Relaxed structures from a DFT study of these cases:
- Pd (Fm-3m)
- pseudomorphic Pd on Al(111)

They can include metastable forms and reference structures, such as a clean host or a free molecule. Learned potentials proposed many of the starting structures, and made any amorphous part.

Whole layers (Al8Pd), relaxed in r2SCAN+rVV10 with the first 2 atoms held:
9
Lattice="2.821 0 0 1.4105 2.4431 0 0 0 38.1" pbc="T T F"
Al 1.41 0.814 2
Al 2.821 1.629 4.303
Al 1.411 2.441 6.601
Al 1.41 0.81 8.906
Al 2.821 1.622 11.202
Al 1.411 2.434 13.504
Al 1.411 0.803 15.798
Al 2.821 1.615 18.071
Pd 1.41 2.428 19.965

Whole layers (Al8Pd), relaxed in r2SCAN+rVV10 with the first 2 atoms held:
9
Lattice="2.821 0 0 1.4105 2.4431 0 0 0 38.1" pbc="T T F"
Al 1.41 0.814 2
Al 2.821 1.629 4.303
Al 1.411 2.442 6.599
Al 1.41 0.811 8.903
Al 2.821 1.624 11.197
Al 1.411 2.437 13.498
Al 1.411 0.807 15.789
Al 2.821 1.62 18.067
Pd 1.41 0.805 19.958

Whole layers (Al8Pd), relaxed in PBEsol with the first 2 atoms held:
9
Lattice="2.8386 0 0 1.4193 2.4583 0 0 0 38.337" pbc="T T F"
Al 1.419 0.819 2.012
Al 2.839 1.639 4.33
Al 2.839 0.002 6.635
Al 1.419 0.823 8.948
Al 2.838 1.644 11.256
Al 2.838 0.007 13.565
Al 1.419 0.828 15.867
Al 2.838 1.65 18.144
Pd 2.838 0.012 20.019

Whole layers (Al8Pd), relaxed in rev-vdW-DF2 with the first 2 atoms held:
9
Lattice="2.8594 0 0 1.4297 2.4763 0 0 0 38.6185" pbc="T T F"
Al 1.43 0.826 2.027
Al 2.859 1.651 4.362
Al 2.859 0.001 6.68
Al 1.43 0.828 9.008
Al 2.859 1.655 11.333
Al 2.859 0.006 13.656
Al 1.43 0.833 15.969
Al 2.859 1.661 18.253
Pd 2.859 0.011 20.136

Whole layers (Al8Pd), relaxed in RPBE with the first 2 atoms held:
9
Lattice="2.8748 0 0 1.4374 2.4897 0 0 0 38.8269" pbc="T T F"
Al 1.437 0.83 2.038
Al 2.875 1.66 4.385
Al 1.437 2.488 6.716
Al 1.437 0.827 9.057
Al 2.875 1.655 11.394
Al 1.437 2.483 13.731
Al 1.437 0.822 16.059
Al 2.875 1.651 18.363
Pd 1.437 2.481 20.279

Whole layers (Al8Pd2), relaxed in PBEsol with the first 2 atoms held:
10
Lattice="2.8386 0 0 1.4193 2.4583 0 0 0 38.337" pbc="T T F"
Al 1.419 0.819 2.012
Al 2.839 1.639 4.33
Al 0.004 0.003 6.639
Al 1.428 0.825 8.96
Al 2.852 1.647 11.281
Al 0.018 0.011 13.602
Al 1.44 0.833 15.904
Al 2.863 1.655 18.194
Pd 0.026 0.017 20.075
Pd 1.446 0.837 22.326

Whole layers (Al8Pd2), relaxed in rev-vdW-DF2 with the first 2 atoms held:
10
Lattice="2.8594 0 0 1.4297 2.4763 0 0 0 38.6185" pbc="T T F"
Al 1.43 0.826 2.027
Al 2.859 1.651 4.362
Al 2.859 0.001 6.685
Al 1.43 0.827 9.022
Al 2.859 1.653 11.361
Al 2.859 0.004 13.698
Al 1.43 0.83 16.012
Al 2.859 1.657 18.306
Pd 2.859 0.006 20.192
Pd 1.43 0.832 22.478

Whole layers (Al8Pd2), relaxed in RPBE with the first 2 atoms held:
10
Lattice="2.8748 0 0 1.4374 2.4897 0 0 0 38.8269" pbc="T T F"
Al 1.437 0.83 2.038
Al 2.875 1.66 4.385
Al 1.437 2.482 6.722
Al 1.437 0.814 9.072
Al 2.875 1.636 11.423
Al 1.437 2.458 13.773
Al 1.437 0.791 16.103
Al 2.875 1.614 18.418
Pd 1.437 2.441 20.333
Pd 1.437 0.778 22.676

Whole layers (Al8Pd2), relaxed in r2SCAN+rVV10 with the first 2 atoms held:
10
Lattice="2.821 0 0 1.4105 2.4431 0 0 0 38.1" pbc="T T F"
Al 1.41 0.814 2
Al 2.821 1.629 4.303
Al 2.821 0.001 6.605
Al 1.41 0.816 8.917
Al 2.821 1.63 11.225
Al 2.821 0.002 13.537
Al 1.41 0.817 15.834
Al 2.821 1.632 18.117
Pd 2.821 0.004 20.013
Pd 1.411 0.819 22.297

Whole layers (Al8Pd2), relaxed in r2SCAN+rVV10 with the first 2 atoms held:
10
Lattice="2.821 0 0 1.4105 2.4431 0 0 0 38.1" pbc="T T F"
Al 1.41 0.814 2
Al 2.821 1.629 4.303
Al 2.821 0.008 6.604
Al 1.411 0.829 8.914
Al 2.821 1.651 11.22
Al 2.821 0.03 13.53
Al 1.41 0.851 15.825
Al 2.821 1.673 18.109
Pd 2.821 0.047 20.002
Pd 2.821 1.679 22.288

Whole layers (Al8Pd2), relaxed in r2SCAN+rVV10 with the first 2 atoms held:
10
Lattice="2.821 0 0 1.4105 2.4431 0 0 0 38.1" pbc="T T F"
Al 1.41 0.814 2
Al 2.821 1.629 4.303
Al 1.411 2.439 6.606
Al 1.411 0.805 8.92
Al 2.821 1.616 11.229
Al 1.411 2.425 13.538
Al 1.411 0.792 15.837
Al 2.821 1.602 18.119
Pd 1.41 0.785 20.008
Pd 2.821 1.597 22.294

Whole layers (Al8Pd2), relaxed in r2SCAN+rVV10 with the first 2 atoms held:
10
Lattice="2.821 0 0 1.4105 2.4431 0 0 0 38.1" pbc="T T F"
Al 1.41 0.814 2
Al 2.821 1.629 4.303
Al 2.821 0.006 6.604
Al 1.411 0.826 8.915
Al 2.821 1.647 11.221
Al 2.821 0.024 13.529
Al 1.41 0.844 15.824
Al 2.821 1.665 18.105
Pd 1.41 0.854 19.996
Pd 2.821 0.042 22.283

Whole layers (Al8Pd3), relaxed in PBEsol with the first 2 atoms held:
11
Lattice="2.8386 0 0 1.4193 2.4583 0 0 0 38.337" pbc="T T F"
Al 1.419 0.819 2.012
Al 2.839 1.639 4.33
Al 1.419 2.458 6.635
Al 1.419 0.818 8.951
Al 2.838 1.637 11.266
Al 1.419 2.456 13.584
Al 1.419 0.817 15.885
Al 2.838 1.638 18.173
Pd 1.419 2.457 20.066
Pd 1.419 0.818 22.318
Pd 2.838 1.638 24.5

Whole layers (Al8Pd3), relaxed in rev-vdW-DF2 with the first 2 atoms held:
11
Lattice="2.8594 0 0 1.4297 2.4763 0 0 0 38.6185" pbc="T T F"
Al 1.43 0.826 2.027
Al 2.859 1.651 4.362
Al 0 0 6.681
Al 1.43 0.826 9.011
Al 2.859 1.651 11.345
Al 0 0 13.679
Al 1.43 0.826 15.991
Al 2.859 1.651 18.284
Pd 2.859 0.001 20.181
Pd 1.43 0.826 22.463
Pd 2.859 1.652 24.681

Whole layers (Al8Pd3, net moment 0.3 μB), relaxed in RPBE with the first 2 atoms held:
11
Lattice="2.8748 0 0 1.4374 2.4897 0 0 0 38.8269" pbc="T T F"
Al 1.437 0.83 2.038
Al 2.875 1.66 4.385
Al 1.437 2.489 6.719
Al 1.437 0.828 9.063
Al 2.875 1.657 11.409
Al 1.437 2.487 13.757
Al 1.437 0.826 16.085
Al 2.875 1.655 18.399
Pd 1.437 2.485 20.326
Pd 1.437 0.826 22.67
Pd 2.875 1.656 24.946

Whole layers (Al8Pd3, net moment 0.6 μB), relaxed in r2SCAN+rVV10 with the first 2 atoms held:
11
Lattice="2.821 0 0 1.4105 2.4431 0 0 0 38.1" pbc="T T F"
Al 1.41 0.814 2
Al 2.821 1.629 4.303
Al 2.821 0.002 6.602
Al 1.41 0.819 8.909
Al 2.821 1.635 11.212
Al 2.821 0.009 13.522
Al 1.411 0.826 15.817
Al 2.821 1.642 18.099
Pd 2.821 0.014 20.007
Pd 1.41 0.83 22.29
Pd 2.821 1.645 24.509

Whole layers (Al8Pd3, net moment 0.6 μB), relaxed in r2SCAN+rVV10 with the first 2 atoms held:
11
Lattice="2.821 0 0 1.4105 2.4431 0 0 0 38.1" pbc="T T F"
Al 1.41 0.814 2
Al 2.821 1.629 4.303
Al 1.411 2.436 6.602
Al 1.41 0.801 8.91
Al 2.821 1.609 11.213
Al 1.411 2.416 13.522
Al 1.411 0.781 15.817
Al 2.821 1.589 18.098
Pd 1.41 2.401 20.006
Pd 1.41 0.769 22.288
Pd 1.41 2.397 24.514

Whole layers (Al8Pd3, net moment 0.6 μB), relaxed in r2SCAN+rVV10 with the first 2 atoms held:
11
Lattice="2.821 0 0 1.4105 2.4431 0 0 0 38.1" pbc="T T F"
Al 1.41 0.814 2
Al 2.821 1.629 4.303
Al 2.821 0.001 6.601
Al 1.411 0.816 8.909
Al 2.821 1.631 11.211
Al 2.821 0.003 13.521
Al 1.41 0.818 15.814
Al 2.821 1.633 18.097
Pd 2.821 0.004 20.002
Pd 2.821 1.634 22.283
Pd 2.821 0.005 24.507

Whole layers (Al8Pd3, net moment 0.7 μB), relaxed in r2SCAN+rVV10 with the first 2 atoms held:
11
Lattice="2.821 0 0 1.4105 2.4431 0 0 0 38.1" pbc="T T F"
Al 1.41 0.814 2
Al 2.821 1.629 4.303
Al 2.821 0.001 6.601
Al 1.41 0.817 8.906
Al 2.821 1.632 11.208
Al 2.821 0.004 13.517
Al 1.411 0.82 15.81
Al 2.821 1.635 18.092
Pd 2.821 0.007 19.999
Pd 2.821 1.637 22.278
Pd 1.41 0.823 24.494

Whole layers (Al8Pd3, net moment 0.7 μB), relaxed in r2SCAN+rVV10 with the first 2 atoms held:
11
Lattice="2.821 0 0 1.4105 2.4431 0 0 0 38.1" pbc="T T F"
Al 1.41 0.814 2
Al 2.821 1.629 4.303
Al 1.411 2.439 6.601
Al 1.411 0.807 8.907
Al 2.821 1.618 11.209
Al 1.411 2.428 13.516
Al 1.41 0.796 15.81
Al 2.821 1.606 18.095
Pd 1.41 0.79 20
Pd 2.821 1.602 22.28
Pd 1.41 2.415 24.496

Whole layers (Al8Pd3, net moment 0.6 μB), relaxed in r2SCAN+rVV10 with the first 2 atoms held:
11
Lattice="2.821 0 0 1.4105 2.4431 0 0 0 38.1" pbc="T T F"
Al 1.41 0.814 2
Al 2.821 1.629 4.303
Al 2.821 0.006 6.602
Al 1.41 0.825 8.91
Al 2.821 1.645 11.213
Al 2.821 0.022 13.521
Al 1.411 0.841 15.816
Al 2.821 1.661 18.101
Pd 1.41 0.849 20.004
Pd 2.821 1.666 22.286
Pd 1.41 0.852 24.507

Whole layers (Al8Pd3, net moment 0.6 μB), relaxed in r2SCAN+rVV10 with the first 2 atoms held:
11
Lattice="2.821 0 0 1.4105 2.4431 0 0 0 38.1" pbc="T T F"
Al 1.41 0.814 2
Al 2.821 1.629 4.303
Al 0 0 6.601
Al 1.41 0.814 8.908
Al 2.821 1.629 11.21
Al 1.411 2.442 13.517
Al 1.41 0.813 15.81
Al 2.821 1.627 18.094
Pd 1.411 0.813 19.998
Pd 1.41 2.439 22.285
Pd 1.411 0.809 24.509

Whole layers (Al8Pd3, net moment 0.7 μB), relaxed in r2SCAN+rVV10 with the first 2 atoms held:
11
Lattice="2.821 0 0 1.4105 2.4431 0 0 0 38.1" pbc="T T F"
Al 1.41 0.814 2
Al 2.821 1.629 4.303
Al 1.411 2.442 6.6
Al 1.41 0.812 8.907
Al 2.821 1.625 11.209
Al 1.411 2.438 13.515
Al 1.411 0.809 15.808
Al 2.821 1.622 18.093
Pd 1.411 0.808 19.999
Pd 1.41 2.435 22.285
Pd 2.821 1.621 24.503

Whole layers (Al8Pd), relaxed in r2SCAN+rVV10 with the first 2 atoms held:
9
Lattice="2.821 0 0 1.4105 2.4431 0 0 0 38.1" pbc="T T F"
Al 1.41 0.814 2
Al 2.821 1.629 4.303
Al 1.411 2.443 6.596
Al 1.41 0.813 8.901
Al 2.821 1.627 11.2
Al 1.411 2.441 13.491
Al 1.41 0.812 15.758
Pd 2.821 1.625 17.781
Al 1.41 2.44 19.851

Whole layers (Al8Pd), relaxed in r2SCAN+rVV10 with the first 2 atoms held:
9
Lattice="2.821 0 0 1.4105 2.4431 0 0 0 38.1" pbc="T T F"
Al 1.41 0.814 2
Al 2.821 1.629 4.303
Al 2.821 0.002 6.598
Al 1.411 0.818 8.902
Al 2.821 1.634 11.205
Al 2.821 0.007 13.494
Al 1.411 0.823 15.765
Pd 2.821 1.639 17.785
Al 1.41 0.824 19.854

Whole layers (Al8Pd), relaxed in PBEsol with the first 2 atoms held:
9
Lattice="2.8386 0 0 1.4193 2.4583 0 0 0 38.337" pbc="T T F"
Al 1.419 0.819 2.012
Al 2.839 1.639 4.33
Al 0 0 6.63
Al 1.419 0.82 8.944
Al 2.839 1.64 11.252
Al 2.839 0.002 13.548
Al 1.419 0.822 15.819
Pd 2.839 1.642 17.828
Al 2.839 0.003 19.88

Whole layers (Al8Pd), relaxed in rev-vdW-DF2 with the first 2 atoms held:
9
Lattice="2.8594 0 0 1.4297 2.4763 0 0 0 38.6185" pbc="T T F"
Al 1.43 0.826 2.027
Al 2.859 1.651 4.362
Al 1.43 2.475 6.674
Al 1.43 0.823 9.002
Al 2.859 1.648 11.325
Al 1.43 2.472 13.629
Al 1.43 0.82 15.905
Pd 2.859 1.645 17.926
Al 1.43 2.471 19.996

Whole layers (Al8Pd), relaxed in RPBE with the first 2 atoms held:
9
Lattice="2.8748 0 0 1.4374 2.4897 0 0 0 38.8269" pbc="T T F"
Al 1.437 0.83 2.038
Al 2.875 1.66 4.385
Al 0 0 6.712
Al 1.437 0.83 9.053
Al 2.875 1.66 11.39
Al 0 0 13.711
Al 1.437 0.83 16.008
Pd 2.875 1.66 18.059
Al 0 0 20.16
